Relaxed structures from a DFT study of COOH adsorbed on Al/Rh-terminated RhAl(110)

They can include metastable forms and reference structures, such as a clean host or a free molecule. Learned potentials proposed many of the starting structures, and made any amorphous part.

A slab (Al32CHO2Rh32), relaxed in rev-vdW-DF2 with the first 32 atoms held:
68
Lattice="10.3569 0 0 -3.4523 9.7646 0 0 0 22.5" pbc="T T F"
Rh 0.863 1.221 6
Al 3.452 1.221 6
Rh 6.042 1.221 6
Al 8.631 1.221 6
Al 0 3.662 6
Rh 2.589 3.662 6
Al 5.178 3.662 6
Rh 7.768 3.662 6
Rh -0.863 6.103 6
Al 1.726 6.103 6
Rh 4.315 6.103 6
Al 6.905 6.103 6
Al -1.726 8.544 6
Rh 0.863 8.544 6
Al 3.452 8.544 6
Rh 6.042 8.544 6
Al 0 0 8.114
Rh 2.589 0 8.114
Al 5.178 0 8.114
Rh 7.768 0 8.114
Rh -0.863 2.441 8.114
Al 1.726 2.441 8.114
Rh 4.315 2.441 8.114
Al 6.905 2.441 8.114
Al -1.726 4.882 8.114
Rh 0.863 4.882 8.114
Al 3.452 4.882 8.114
Rh 6.042 4.882 8.114
Rh -2.589 7.324 8.114
Al 0 7.324 8.114
Rh 2.589 7.324 8.114
Al 5.179 7.324 8.114
Rh 0.866 1.217 10.185
Al 3.445 1.21 10.246
Rh 6.014 1.235 10.191
Al 8.629 1.217 10.242
Al 0.003 3.663 10.232
Rh 2.616 3.655 10.219
Rh 7.773 3.656 10.183
Rh -0.87 6.109 10.178
Al 1.727 6.101 10.242
Rh 4.311 6.093 10.206
Al 6.908 6.107 10.243
Al -1.725 8.544 10.248
Rh 0.862 8.545 10.184
Al 3.458 8.549 10.233
Rh 6.048 8.541 10.183
Al 5.178 3.667 10.266
Rh -0.851 2.439 12.245
Rh 0.854 4.877 12.221
Rh 6.075 4.889 12.234
Rh 2.597 7.339 12.236
Rh 4.326 9.76 12.239
Rh -2.581 7.327 12.257
Rh -0.861 9.761 12.257
Al 1.729 2.44 12.383
Rh 4.394 2.42 12.378
Al 6.949 2.423 12.426
Al -1.713 4.885 12.436
Al 0.006 7.316 12.425
Al 5.188 7.332 12.43
Al 1.745 9.757 12.42
Al 6.903 9.76 12.445
Al 3.413 4.952 12.623
C 4.056 3.143 14.231
O 3.665 4.347 14.41
H 4.524 1.565 15.127
O 4.265 2.476 15.368

A slab (Al32CHO2Rh32), relaxed in rev-vdW-DF2 with the first 32 atoms held:
68
Lattice="10.3569 0 0 -3.4523 9.7646 0 0 0 22.5" pbc="T T F"
Rh 0.863 1.221 6
Al 3.452 1.221 6
Rh 6.042 1.221 6
Al 8.631 1.221 6
Al 0 3.662 6
Rh 2.589 3.662 6
Al 5.178 3.662 6
Rh 7.768 3.662 6
Rh -0.863 6.103 6
Al 1.726 6.103 6
Rh 4.315 6.103 6
Al 6.905 6.103 6
Al -1.726 8.544 6
Rh 0.863 8.544 6
Al 3.452 8.544 6
Rh 6.042 8.544 6
Al 0 0 8.114
Rh 2.589 0 8.114
Al 5.178 0 8.114
Rh 7.768 0 8.114
Rh -0.863 2.441 8.114
Al 1.726 2.441 8.114
Rh 4.315 2.441 8.114
Al 6.905 2.441 8.114
Al -1.726 4.882 8.114
Rh 0.863 4.882 8.114
Al 3.452 4.882 8.114
Rh 6.042 4.882 8.114
Rh -2.589 7.324 8.114
Al 0 7.324 8.114
Rh 2.589 7.324 8.114
Al 5.179 7.324 8.114
Rh 0.88 1.21 10.195
Rh 6.032 1.229 10.185
Al 8.624 1.224 10.241
Al 0.003 3.663 10.238
Rh 2.6 3.656 10.185
Rh 7.766 3.665 10.188
Rh -0.891 6.112 10.191
Al 1.731 6.098 10.241
Rh 4.318 6.103 10.188
Al 3.452 8.547 10.238
Rh 6.058 8.521 10.191
Rh 0.847 8.556 10.195
Al 3.455 1.225 10.279
Al 5.183 3.668 10.256
Al 6.896 6.091 10.256
Al -1.72 8.553 10.254
Rh 7.745 0.003 12.239
Rh -0.859 2.456 12.243
Rh 0.872 4.862 12.239
Rh 2.6 7.332 12.244
Rh 4.328 2.459 12.271
Rh 6.057 4.906 12.273
Rh -0.888 9.731 12.332
Al 5.173 0.005 12.432
Al 10.274 0.039 12.369
Al 1.732 2.438 12.432
Al 6.92 2.452 12.439
Al -1.718 4.898 12.446
Al 3.456 4.9 12.439
Al 0.062 7.259 12.37
Al 5.188 7.336 12.445
Rh -2.531 7.407 12.383
C -2.098 8.036 14.27
O -1.384 9.047 14.469
H 7.272 6.651 15.069
O -2.548 7.412 15.374
